Relaxed point defects in Bi2Mg4O9 (P-3c1)

Each is one defect in a periodic cell, named by the atoms that it adds and removes. Nearby atoms may have rearranged, and its site needn't be the most stable one. Unless it was free, the lattice is the bulk crystal's, which may come from another functional.

Li in place of one Mg atom (Bi16LiMg31O72, charge -1), relaxed in r2SCAN:
120
Lattice="10.5745 0 0 5.2872 9.1578 0 0 0 14.2295" pbc="T T T"
Mg 5.29 3.055 0.233
Mg 7.927 7.633 0.233
Mg 13.219 7.627 0.232
Li 10.571 3.064 0.284
O 3.397 0.132 1.187
O 8.675 0.129 1.19
O 1.104 1.555 1.215
O 6.348 1.572 1.186
O 8.727 2.848 1.212
O 3.483 2.868 1.19
O 6.041 4.718 1.183
O 11.321 4.755 1.213
O 3.71 6.146 1.183
O 8.994 6.161 1.191
O 6.111 7.452 1.183
O 11.407 7.454 1.186
Bi 5.289 -0.001 1.997
Bi 10.581 0.021 1.985
Bi 7.945 4.566 1.984
Bi 13.198 4.573 1.985
Mg 5.288 6.105 2.646
Mg 2.641 1.522 2.66
Mg 7.93 1.53 2.659
Mg 10.58 6.104 2.659
O 4.216 4.578 3.549
O 4.502 7.797 3.55
O 6.863 0.001 3.561
O 4.499 1.363 3.561
O 9.784 1.363 3.566
O 1.859 3.212 3.567
O 7.136 3.212 3.57
O 9.507 4.581 3.565
O 7.146 5.94 3.55
O 12.434 5.951 3.57
O 9.79 7.792 3.562
O 6.868 9.151 3.571
Mg 5.284 3.055 4.449
Mg 10.575 3.052 4.445
Mg 7.931 7.626 4.45
Mg 13.224 7.633 4.449
Bi 5.288 -0.001 5.111
Bi 2.645 4.583 5.102
Bi 7.927 4.577 5.102
Bi 5.29 9.154 5.102
O 6.115 1.707 5.93
O 11.401 1.704 5.93
O 3.709 3.009 5.927
O 8.995 3.01 5.93
O 6.035 4.443 5.93
O 11.328 4.441 5.93
O 8.758 6.286 5.927
O 14.05 6.288 5.929
O 6.353 7.583 5.93
O 11.641 7.587 5.93
O 8.683 9.019 5.931
O 13.97 9.019 5.927
Mg 2.643 1.527 6.879
Mg 7.932 1.527 6.879
Mg 5.288 6.105 6.88
Mg 10.576 6.104 6.879
Mg 5.285 3.054 7.347
Mg 10.574 3.052 7.345
Mg 7.93 7.629 7.347
Mg 13.22 7.632 7.347
O 1.895 0.135 8.299
O 7.179 0.138 8.299
O 4.222 1.57 8.3
O 9.507 1.572 8.294
O 1.816 2.87 8.294
O 7.099 2.87 8.3
O 4.534 4.719 8.297
O 9.825 4.718 8.294
O 6.865 6.146 8.297
O 12.154 6.154 8.3
O 4.463 7.452 8.297
O 9.747 7.451 8.3
Bi 5.287 0.001 9.12
Bi 10.575 0.005 9.119
Bi 7.934 4.577 9.12
Bi 13.214 4.578 9.119
Mg 2.641 1.53 9.779
Mg 7.936 1.527 9.779
Mg 5.287 6.105 9.775
Mg 10.572 6.101 9.779
O 3.712 0.003 10.672
O 6.076 1.363 10.672
O 11.36 1.365 10.663
O 3.445 3.215 10.653
O 8.72 3.216 10.664
O 6.354 4.58 10.669
O 11.642 4.577 10.663
O 3.432 5.944 10.668
O 8.711 5.956 10.654
O 6.075 7.792 10.668
O 11.36 7.793 10.672
O 14.279 9.145 10.653
Mg 5.29 3.055 11.569
Mg 10.574 3.052 11.649
Mg 7.927 7.634 11.57
Mg 13.218 7.628 11.569
Bi 5.286 0 12.238
Bi 10.569 -0.001 12.228
Bi 2.645 4.575 12.228
Bi 7.933 4.583 12.229
O 4.45 1.709 13.043
O 9.732 1.686 13.009
O 6.862 3.004 13.035
O 12.176 3.008 13.011
O 4.547 4.445 13.034
O 9.812 4.462 13.013
O 7.095 6.295 13.035
O 12.388 6.29 13.035
O 9.511 7.579 13.043
O 14.792 7.575 13.034
O 7.183 9.021 13.035
O 12.472 9.027 13.043
Mg 2.606 1.547 14.002
Mg 7.967 1.548 14.001
Mg 5.288 6.105 13.995
Mg 10.576 6.065 14.001

Li in place of one Mg atom (Bi16LiMg31O72, charge +1), loosely relaxed in r2SCAN:
120
Lattice="10.5745 0 0 5.2872 9.1578 0 0 0 14.2295" pbc="T T T"
Mg 5.243 3.048 0.248
Mg 7.939 7.637 0.231
Mg 13.178 7.609 0.233
Li 10.451 3.339 0.301
O 11.049 1.429 0.445
O 3.296 0.191 1.216
O 6.282 1.592 1.229
O 3.334 2.822 1.184
O 8.693 2.856 1.241
O 6.003 4.706 1.207
O 11.299 4.787 1.216
O 3.698 6.15 1.194
O 8.97 6.148 1.176
O 6.1 7.446 1.173
O 11.357 7.469 1.176
O 8.538 0.08 1.278
Bi 7.913 4.578 2.006
Bi 13.169 4.587 1.987
Bi 15.73 9.072 2.004
Bi 10.524 9.154 2.004
Mg 7.871 1.548 2.727
Mg 5.269 6.058 2.678
Mg 10.551 6.113 2.663
Mg 2.752 1.556 2.803
O 1.535 0.056 3.463
O 9.779 1.366 3.524
O 12.397 3.198 3.536
O 4.188 4.548 3.546
O 4.537 1.382 3.593
O 7.125 3.233 3.597
O 9.491 4.591 3.565
O 12.419 5.944 3.572
O 7.126 5.953 3.556
O 4.491 7.767 3.581
O 9.76 7.809 3.551
O 12.121 9.147 3.576
Mg 10.563 3.075 4.446
Mg 7.917 7.639 4.432
Mg 5.295 3.07 4.49
Mg 13.199 7.628 4.463
Bi 5.292 0.003 5.136
Bi 10.568 0.021 5.121
Bi 7.934 4.595 5.122
Bi 13.214 4.589 5.113
O 11.414 1.719 5.913
O 3.705 3.02 5.93
O 9.003 3.01 5.925
O 11.323 4.444 5.924
O 6.041 4.452 5.938
O 8.767 6.308 5.919
O 14.056 6.296 5.924
O 6.362 7.61 5.904
O 11.647 7.589 5.937
O 8.663 9.041 5.898
O 13.965 9.039 5.923
O 6.117 1.711 5.957
Mg 2.655 1.542 6.887
Mg 7.935 1.542 6.891
Mg 5.3 6.115 6.868
Mg 10.582 6.113 6.874
Mg 10.587 3.067 7.343
Mg 7.948 7.64 7.344
Mg 13.228 7.639 7.35
Mg 5.302 3.065 7.363
O 7.22 0.144 8.324
O 1.914 0.154 8.308
O 4.236 1.582 8.301
O 9.524 1.592 8.312
O 1.819 2.872 8.313
O 7.122 2.875 8.32
O 4.56 4.735 8.293
O 9.846 4.724 8.296
O 6.888 6.149 8.29
O 12.171 6.161 8.285
O 4.476 7.469 8.299
O 9.765 7.47 8.294
Bi 0.019 0.02 9.089
Bi 5.312 0.016 9.109
Bi 2.666 4.593 9.094
Bi 7.961 4.583 9.115
Mg 2.672 1.541 9.788
Mg 7.953 1.539 9.793
Mg 5.316 6.089 9.751
Mg 10.601 6.128 9.756
O 3.465 3.239 10.648
O 11.687 4.635 10.637
O 6.146 7.765 10.62
O 3.747 0.01 10.669
O 9.05 0.017 10.731
O 6.101 1.369 10.679
O 11.358 1.362 10.729
O 8.762 3.189 10.71
O 6.387 4.57 10.674
O 8.755 5.924 10.661
O 3.47 5.967 10.667
O 11.389 7.809 10.673
Mg 10.664 3.161 11.531
Mg 8.024 7.601 11.541
Mg 5.308 3.05 11.569
Mg 13.228 7.636 11.573
Bi 5.326 0.005 12.239
Bi 2.685 4.608 12.217
Bi 7.939 4.567 12.245
Bi 5.398 9.006 12.191
O 4.476 1.709 13.038
O 12.185 3.04 12.954
O 9.83 4.416 13.005
O 7.105 6.292 13.029
O 12.397 6.302 13.034
O 9.545 7.589 13.045
O 7.277 8.99 12.991
O 6.896 2.979 13.06
O 4.564 4.429 13.052
O 14.812 7.551 13.051
O 12.516 9.058 13.054
O 10.061 1.43 13.599
Mg 2.638 1.562 13.888
Mg 5.296 6.072 14.012
Mg 10.571 6.076 13.983
Mg 7.871 1.53 14.139

Li in place of one Mg atom (Bi16LiMg31O72, charge +3), loosely relaxed in r2SCAN:
120
Lattice="10.5745 0 0 5.2872 9.1578 0 0 0 14.2295" pbc="T T T"
Mg 5.306 3.05 0.225
Mg 10.577 3.057 0.194
Mg 7.943 7.644 0.231
Mg 13.213 7.639 0.229
O 3.393 0.144 1.203
O 8.67 0.14 1.163
O 1.058 1.621 1.243
O 6.368 1.586 1.207
O 3.495 2.854 1.18
O 8.808 2.875 1.235
O 6.04 4.717 1.19
O 11.298 4.687 1.245
O 3.72 6.167 1.193
O 9.015 6.173 1.181
O 6.131 7.444 1.186
O 11.42 7.438 1.217
Bi 2.663 4.57 1.913
Bi 15.851 9.151 1.942
Bi 5.295 0.004 1.999
Bi 7.943 4.603 1.956
Mg 7.918 1.508 2.647
Mg 5.312 6.114 2.635
Mg 2.676 1.504 2.658
Mg 10.569 6.143 2.661
Li 10.571 3.031 3.307
O 9.752 1.296 3.511
O 1.923 3.222 3.546
O 4.296 4.559 3.518
O 7.154 5.983 3.54
O 15.036 7.749 3.528
O 1.556 0.024 3.576
O 4.518 1.378 3.564
O 7.217 3.218 3.591
O 9.511 4.635 3.55
O 12.425 5.91 3.594
O 9.78 7.812 3.57
O 12.146 9.155 3.567
Mg 5.383 3.017 4.428
Mg 13.168 7.628 4.441
Mg 7.932 7.686 4.443
Bi 2.82 4.559 4.974
Bi 7.967 4.66 5.028
Bi 15.786 9.102 5.005
Bi 5.281 0.011 5.106
O 10.601 2.962 5.494
O 6.145 1.708 5.94
O 3.754 2.991 5.915
O 6.114 4.446 5.921
O 8.777 6.314 5.941
O 14.049 6.268 5.914
O 6.332 7.635 5.925
O 11.607 7.57 5.944
O 13.946 9 5.925
O 8.668 9.069 5.943
O 11.212 1.811 6.084
O 9.235 3.064 6.129
Mg 5.316 6.117 6.913
Mg 7.909 1.423 6.969
Mg 2.736 1.571 6.969
Mg 10.466 6.316 7.047
Mg 5.348 3.063 7.379
Mg 13.201 7.619 7.373
Mg 7.889 7.708 7.375
Mg 10.501 3.023 7.894
O 7.193 2.916 8.234
O 1.841 2.96 8.239
O 12.138 6.108 8.226
O 7.154 0.113 8.333
O 1.832 0.22 8.257
O 4.241 1.619 8.339
O 4.567 4.722 8.291
O 9.827 4.8 8.319
O 6.865 6.2 8.31
O 4.441 7.43 8.307
O 9.452 1.489 8.378
O 9.674 7.522 8.377
Bi 2.687 4.622 9.135
Bi 7.911 4.634 9.144
Bi 5.278 0.039 9.178
Bi 5.279 9.103 9.167
Mg 2.64 1.545 9.827
Mg 7.94 1.525 9.842
Mg 5.292 6.107 9.807
Mg 10.572 6.128 9.857
O 8.743 3.244 10.649
O 3.706 0.034 10.704
O 6.089 1.388 10.694
O 11.349 1.377 10.66
O 3.438 3.236 10.669
O 6.357 4.583 10.672
O 11.654 4.578 10.653
O 8.713 5.964 10.691
O 14.008 5.969 10.674
O 6.088 7.789 10.688
O 11.361 7.809 10.694
O 14.29 9.145 10.71
Mg 5.292 3.063 11.582
Mg 10.582 3.062 11.59
Mg 13.212 7.642 11.594
Mg 7.939 7.651 11.591
Bi 10.568 0.008 12.249
Bi 2.648 4.581 12.229
Bi 7.943 4.592 12.238
Bi 5.29 0.014 12.258
O 9.748 1.723 13.05
O 4.538 4.448 13.049
O 9.837 4.452 13.047
O 4.467 1.725 13.054
O 6.885 3.021 13.053
O 12.16 3.015 13.051
O 7.115 6.293 13.052
O 12.393 6.276 13.063
O 9.511 7.602 13.057
O 14.798 7.591 13.06
O 7.169 9.037 13.066
O 12.467 9.024 13.061
Mg 2.652 1.535 13.99
Mg 7.937 1.531 13.99
Mg 5.3 6.111 13.966
Mg 10.574 6.117 13.991

Li in place of one Mg atom (Bi16LiMg31O72, charge +2, atomic moments summing to 0.9 μB), loosely relaxed in r2SCAN:
120
Lattice="10.5745 0 0 5.2872 9.1578 0 0 0 14.2295" pbc="T T T"
Mg 5.277 3.019 0.174
Mg 10.598 3.048 0.227
Mg 7.947 7.629 0.239
Mg 13.23 7.642 0.211
O 3.498 2.834 1.144
O 3.419 0.125 1.183
O 8.705 0.14 1.172
O 1.085 1.562 1.188
O 6.391 1.615 1.208
O 8.814 2.888 1.245
O 5.953 4.7 1.178
O 11.324 4.718 1.223
O 3.729 6.164 1.16
O 6.152 7.414 1.218
O 11.413 7.473 1.155
O 9.047 6.104 1.289
Bi 2.691 4.556 1.906
Bi 7.825 4.562 1.894
Bi 5.316 0.03 1.986
Bi 5.311 9.142 2.004
Mg 2.67 1.498 2.635
Mg 10.725 6.201 2.598
Mg 7.984 1.498 2.666
Mg 5.282 6.137 2.653
O 9.793 1.313 3.533
O 4.52 1.366 3.54
O 1.967 3.227 3.504
O 4.324 4.558 3.499
O 12.547 5.968 3.491
O 1.593 0.007 3.57
O 6.87 0.008 3.556
O 7.331 3.253 3.582
O 7.319 5.871 3.566
O 4.527 7.776 3.57
O 9.815 7.78 3.554
Li 10.831 2.735 4.247
Mg 5.342 3.017 4.423
O 10.261 4.696 4.404
Mg 13.239 7.66 4.446
Mg 7.939 7.652 4.463
Bi 2.783 4.576 4.967
Bi 10.564 0.037 5.118
Bi 10.563 9.155 5.105
Bi 7.879 4.571 5.258
O 11.023 4.726 5.514
O 6.093 1.721 5.908
O 3.695 2.99 5.895
O 5.955 4.447 5.907
O 14.014 6.274 5.916
O 6.323 7.6 5.924
O 11.607 7.566 5.921
O 8.673 9.021 5.927
O 13.949 9.002 5.928
O 11.378 1.759 5.952
O 8.699 6.321 5.963
O 8.897 2.996 6.052
Mg 2.611 1.533 6.877
Mg 7.863 1.477 6.913
Mg 5.253 6.124 6.903
Mg 10.458 6.237 6.982
Mg 10.456 2.957 7.403
Mg 5.247 3.05 7.37
Mg 13.182 7.621 7.359
Mg 7.864 7.662 7.379
O 1.758 2.939 8.195
O 12.099 6.117 8.233
O 7.121 0.114 8.293
O 1.844 0.162 8.3
O 9.44 1.522 8.326
O 4.172 1.579 8.301
O 7.051 2.864 8.317
O 4.502 4.716 8.289
O 9.796 4.713 8.261
O 6.835 6.132 8.289
O 4.421 7.432 8.306
O 9.669 7.47 8.35
Bi 5.242 0.016 9.134
Bi 7.906 4.571 9.124
Bi 13.184 4.582 9.098
Bi 15.824 9.131 9.136
Mg 2.607 1.516 9.778
Mg 7.904 1.511 9.798
Mg 5.263 6.088 9.783
Mg 10.547 6.104 9.803
O 3.401 3.207 10.641
O 13.974 5.941 10.65
O 3.687 0.001 10.687
O 6.056 1.357 10.675
O 11.338 1.361 10.665
O 8.711 3.208 10.663
O 6.339 4.571 10.676
O 11.619 4.573 10.656
O 8.698 5.936 10.672
O 6.057 7.779 10.678
O 11.343 7.789 10.67
O 14.266 9.15 10.686
Mg 5.267 3.04 11.543
Mg 10.564 3.046 11.567
Mg 7.913 7.622 11.575
Mg 13.204 7.625 11.562
Bi 10.565 0.002 12.232
Bi 7.928 4.565 12.214
Bi 13.209 4.571 12.203
Bi 10.564 9.135 12.233
O 4.455 1.692 13.029
O 12.15 3.009 13.041
O 4.529 4.433 13.016
O 12.394 6.273 13.043
O 14.793 7.584 13.036
O 7.169 9 13.05
O 12.459 9.016 13.042
O 9.746 1.715 13.05
O 6.877 3.007 13.064
O 9.812 4.434 13.056
O 7.123 6.253 13.093
O 9.499 7.562 13.054
Mg 2.639 1.51 13.965
Mg 7.939 1.51 13.979
Mg 5.276 6.109 13.953
Mg 10.588 6.089 13.964

Li in place of one Mg atom (Bi16LiMg31O72, atomic moments summing to 0.9 μB), loosely relaxed in r2SCAN:
120
Lattice="10.5745 0 0 5.2872 9.1578 0 0 0 14.2295" pbc="T T T"
Mg 5.291 3.054 0.233
Mg 10.573 3.05 0.239
Mg 7.928 7.632 0.233
Mg 13.218 7.628 0.231
O 3.395 0.136 1.18
O 8.676 0.132 1.17
O 1.066 1.566 1.176
O 6.352 1.57 1.181
O 3.477 2.868 1.172
O 8.753 2.875 1.177
O 6.042 4.716 1.181
O 11.327 4.718 1.177
O 3.707 6.147 1.18
O 8.997 6.155 1.171
O 11.404 7.449 1.181
O 6.112 7.455 1.178
Bi 10.566 -0.001 1.999
Bi 2.648 4.574 1.993
Bi 7.935 4.589 2
Bi 10.573 9.156 1.994
Mg 2.637 1.526 2.658
Mg 7.931 1.529 2.658
Mg 5.287 6.108 2.66
Mg 10.573 6.1 2.659
O 9.768 1.331 3.539
O 1.882 3.222 3.54
O 9.489 4.6 3.546
O 1.58 0.007 3.555
O 4.502 1.369 3.553
O 7.146 3.207 3.557
O 4.227 4.584 3.55
O 7.131 5.948 3.554
O 12.421 5.945 3.557
O 4.504 7.786 3.559
O 9.78 7.794 3.553
O 12.147 9.153 3.554
Li 10.572 3.039 4.301
Mg 5.293 3.066 4.444
Mg 13.228 7.623 4.449
Mg 7.913 7.631 4.45
Bi 10.573 0.048 5.099
Bi 7.961 4.574 5.089
Bi 13.196 4.553 5.079
Bi 10.569 9.155 5.098
O 6.115 1.707 5.928
O 3.707 3.005 5.933
O 6.06 4.438 5.923
O 8.748 6.293 5.93
O 14.025 6.258 5.925
O 6.336 7.614 5.926
O 11.635 7.59 5.932
O 8.685 9.02 5.934
O 13.967 9.011 5.928
O 11.417 1.689 6.003
O 8.956 3.023 6.027
O 11.339 4.486 6.031
Mg 2.657 1.515 6.9
Mg 7.921 1.492 6.895
Mg 5.287 6.106 6.854
Mg 10.545 6.143 6.9
Mg 5.292 3.064 7.34
Mg 10.576 3.051 7.327
Mg 7.917 7.631 7.345
Mg 13.226 7.622 7.34
O 1.914 0.127 8.33
O 7.184 0.123 8.308
O 4.232 1.58 8.304
O 9.508 1.564 8.305
O 1.82 2.865 8.315
O 7.099 2.859 8.313
O 4.538 4.718 8.297
O 9.832 4.722 8.318
O 6.862 6.144 8.297
O 12.151 6.153 8.31
O 4.46 7.444 8.297
O 9.732 7.453 8.315
Bi 5.286 -0.001 9.119
Bi 2.65 4.569 9.121
Bi 7.937 4.584 9.113
Bi 5.298 9.149 9.11
Mg 2.642 1.524 9.794
Mg 7.936 1.521 9.791
Mg 5.288 6.102 9.767
Mg 10.572 6.103 9.793
O 3.717 0.002 10.676
O 6.077 1.363 10.67
O 11.358 1.361 10.674
O 3.434 3.211 10.677
O 8.719 3.216 10.67
O 6.359 4.575 10.665
O 11.646 4.577 10.673
O 3.43 5.941 10.666
O 8.716 5.943 10.676
O 6.074 7.789 10.671
O 11.364 7.793 10.67
O 14.291 9.154 10.669
Mg 5.289 3.053 11.566
Mg 10.575 3.051 11.568
Mg 7.93 7.631 11.566
Mg 13.221 7.63 11.564
Bi 2.646 4.578 12.233
Bi 7.93 4.579 12.236
Bi 5.287 9.154 12.234
Bi 10.575 9.156 12.235
O 4.459 1.709 13.038
O 9.744 1.708 13.036
O 6.865 3.002 13.035
O 12.152 3.005 13.038
O 4.543 4.444 13.036
O 9.828 4.441 13.036
O 7.099 6.289 13.036
O 12.387 6.289 13.034
O 9.508 7.583 13.037
O 14.795 7.579 13.035
O 7.185 9.02 13.034
O 12.471 9.02 13.035
Mg 2.643 1.525 13.994
Mg 7.932 1.525 13.995
Mg 5.288 6.105 13.996
Mg 10.574 6.104 13.994

W in place of one Bi atom (Bi15Mg32O72W, charge +1), loosely relaxed in r2SCAN:
120
Lattice="10.5745 0 0 5.2872 9.1578 0 0 0 14.2295" pbc="T T T"
Mg 5.289 3.051 0.249
Mg 10.545 3.057 0.217
Mg 13.23 7.6 0.217
Mg 7.952 7.654 0.216
O 3.392 0.148 1.193
O 8.931 0.092 1.233
O 0.903 1.377 1.234
O 6.401 1.556 1.19
O 3.437 2.834 1.191
O 8.752 2.86 1.193
O 11.315 4.696 1.188
O 6.026 4.763 1.191
O 3.724 6.146 1.194
O 8.986 6.17 1.188
O 11.428 7.451 1.187
O 6.029 7.691 1.228
Bi 5.299 -0.001 1.993
Bi 2.639 4.567 1.994
Bi 7.927 4.589 1.992
W 5.293 9.155 2.025
Mg 2.664 1.497 2.703
Mg 7.946 1.557 2.704
Mg 5.254 6.101 2.704
Mg 10.575 6.103 2.663
O 6.885 0.001 3.537
O 9.841 1.314 3.486
O 1.849 3.194 3.539
O 9.497 4.576 3.546
O 12.436 5.934 3.545
O 7.132 5.959 3.537
O 9.794 7.8 3.546
O 15.09 7.862 3.486
O 6.797 9.136 3.489
O 4.518 1.36 3.554
O 7.14 3.231 3.554
O 4.209 4.564 3.553
Mg 10.568 3.042 4.436
Mg 7.928 7.64 4.436
Mg 13.23 7.628 4.437
Mg 5.289 3.051 4.461
Bi 7.934 4.586 5.118
Bi 13.212 4.575 5.116
Bi 5.289 9.154 5.121
Bi 10.582 9.151 5.118
O 6.12 1.707 5.919
O 11.412 1.712 5.901
O 3.709 3.004 5.92
O 8.998 2.995 5.902
O 6.037 4.443 5.92
O 11.314 4.437 5.912
O 8.764 6.297 5.913
O 14.056 6.291 5.901
O 6.355 7.576 5.901
O 11.649 7.577 5.913
O 8.673 9.024 5.902
O 13.962 9.023 5.9
Mg 2.649 1.525 6.88
Mg 7.931 1.529 6.88
Mg 5.286 6.102 6.88
Mg 10.576 6.104 6.879
Mg 10.571 3.054 7.346
Mg 7.935 7.633 7.346
Mg 13.219 7.627 7.345
Mg 5.288 3.052 7.352
O 1.891 0.137 8.293
O 7.186 0.136 8.296
O 4.223 1.572 8.3
O 9.513 1.568 8.294
O 1.814 2.867 8.297
O 7.103 2.871 8.3
O 4.538 4.715 8.3
O 9.821 4.718 8.297
O 12.154 6.145 8.297
O 6.865 6.154 8.297
O 4.461 7.453 8.294
O 9.751 7.452 8.297
Bi 0 -0.001 9.117
Bi 5.293 0.003 9.111
Bi 2.645 4.574 9.112
Bi 7.928 4.581 9.111
Mg 2.645 1.521 9.773
Mg 7.937 1.528 9.773
Mg 5.283 6.107 9.773
Mg 10.575 6.105 9.774
O 3.727 0.005 10.676
O 9.002 0 10.681
O 0.787 1.362 10.679
O 6.087 1.362 10.68
O 3.424 3.206 10.679
O 8.708 3.223 10.676
O 6.353 4.59 10.68
O 11.637 4.569 10.677
O 3.429 5.929 10.677
O 8.714 5.954 10.676
O 6.075 7.795 10.679
O 11.374 7.793 10.677
Mg 10.559 3.048 11.562
Mg 5.288 3.053 11.57
Mg 7.936 7.648 11.562
Mg 13.231 7.619 11.562
Bi 7.926 4.604 12.231
Bi 13.199 4.559 12.23
Bi 10.601 9.15 12.231
Bi 5.289 9.157 12.238
O 9.816 4.446 13.046
O 12.391 6.275 13.047
O 9.518 7.592 13.046
O 4.492 1.698 13.054
O 9.736 1.703 13.054
O 6.858 3.04 13.054
O 12.139 2.983 13.071
O 4.514 4.418 13.055
O 7.091 6.311 13.071
O 14.805 7.578 13.053
O 7.186 9.033 13.052
O 12.498 9.019 13.071
Mg 2.686 1.521 13.964
Mg 7.915 1.564 13.963
Mg 5.265 6.072 13.965
Mg 10.576 6.105 13.994

Ti in place of one Bi atom (Bi15Mg32O72Ti, charge -1), loosely relaxed in r2SCAN:
120
Lattice="10.5745 0 0 5.2872 9.1578 0 0 0 14.2295" pbc="T T T"
Mg 5.288 3.051 0.244
Mg 10.584 2.992 0.273
Mg 7.876 7.653 0.273
Mg 13.268 7.667 0.273
O 3.413 0.136 1.174
O 8.869 0.147 1.178
O 0.984 1.403 1.178
O 6.378 1.566 1.182
O 3.457 2.848 1.184
O 8.752 2.885 1.174
O 6.029 4.739 1.183
O 11.323 4.696 1.193
O 3.703 6.133 1.174
O 8.983 6.162 1.194
O 11.424 7.456 1.193
O 6.012 7.608 1.175
Ti 0.002 -0.001 1.944
Bi 5.298 0.011 2.007
Bi 2.651 4.564 2.006
Bi 7.918 4.58 2.006
Mg 2.562 1.456 2.651
Mg 8.034 1.488 2.651
Mg 10.576 6.104 2.666
Mg 5.27 6.21 2.651
O 6.874 0.005 3.549
O 9.844 1.374 3.511
O 1.857 3.202 3.549
O 7.134 5.948 3.548
O 15.038 7.835 3.51
O 6.844 9.102 3.51
O 4.487 1.36 3.552
O 7.154 3.203 3.552
O 4.225 4.591 3.552
O 9.505 4.581 3.556
O 12.43 5.938 3.556
O 9.792 7.792 3.556
Mg 10.566 3.022 4.438
Mg 5.289 3.051 4.435
Mg 13.25 7.637 4.438
Mg 7.911 7.654 4.438
Bi 5.288 9.156 4.996
Bi 2.642 4.572 5.104
Bi 7.93 4.583 5.103
Bi 10.582 9.155 5.104
O 6.12 1.709 5.923
O 11.395 1.691 5.923
O 3.71 3.002 5.923
O 8.991 3.018 5.934
O 6.035 4.443 5.923
O 11.324 4.441 5.925
O 8.762 6.288 5.925
O 14.041 6.274 5.934
O 6.345 7.602 5.922
O 11.642 7.583 5.925
O 8.695 9.019 5.935
O 13.988 9.018 5.923
Mg 2.627 1.518 6.864
Mg 7.948 1.514 6.864
Mg 5.291 6.124 6.864
Mg 10.576 6.104 6.877
Mg 10.578 3.04 7.331
Mg 5.288 3.052 7.34
Mg 7.92 7.635 7.331
Mg 13.228 7.639 7.331
O 1.901 0.137 8.313
O 7.18 0.137 8.302
O 4.223 1.574 8.304
O 9.507 1.577 8.313
O 1.817 2.872 8.302
O 7.102 2.869 8.303
O 4.54 4.715 8.303
O 9.83 4.713 8.306
O 6.868 6.148 8.302
O 12.154 6.155 8.306
O 4.457 7.443 8.313
O 9.743 7.447 8.306
Bi 0.001 0 9.119
Bi 5.286 0 9.123
Bi 2.646 4.581 9.122
Bi 7.933 4.577 9.123
Mg 2.642 1.525 9.776
Mg 7.934 1.524 9.776
Mg 5.288 6.108 9.776
Mg 10.575 6.105 9.778
O 3.717 0.001 10.675
O 9 0 10.674
O 0.789 1.365 10.674
O 6.079 1.364 10.679
O 3.431 3.211 10.679
O 8.716 3.217 10.674
O 6.354 4.582 10.679
O 11.64 4.576 10.679
O 3.43 5.939 10.674
O 8.719 5.947 10.679
O 6.076 7.793 10.675
O 11.367 7.791 10.679
Mg 10.572 3.05 11.577
Mg 5.288 3.052 11.576
Mg 7.932 7.635 11.577
Mg 13.223 7.629 11.577
Bi 0.001 0 12.243
Bi 7.931 4.583 12.238
Bi 13.215 4.575 12.237
Bi 10.58 9.155 12.238
O 4.459 1.707 13.047
O 9.737 1.724 13.013
O 6.866 3.006 13.047
O 4.538 4.442 13.047
O 9.825 4.442 13.05
O 9.51 7.586 13.05
O 14.788 7.568 13.013
O 7.201 9.021 13.013
O 12.149 2.997 13.054
O 7.098 6.294 13.055
O 12.391 6.286 13.051
O 12.479 9.021 13.054
Mg 2.626 1.511 14.014
Mg 7.954 1.517 14.014
Mg 5.285 6.128 14.014
Mg 10.576 6.105 14.012
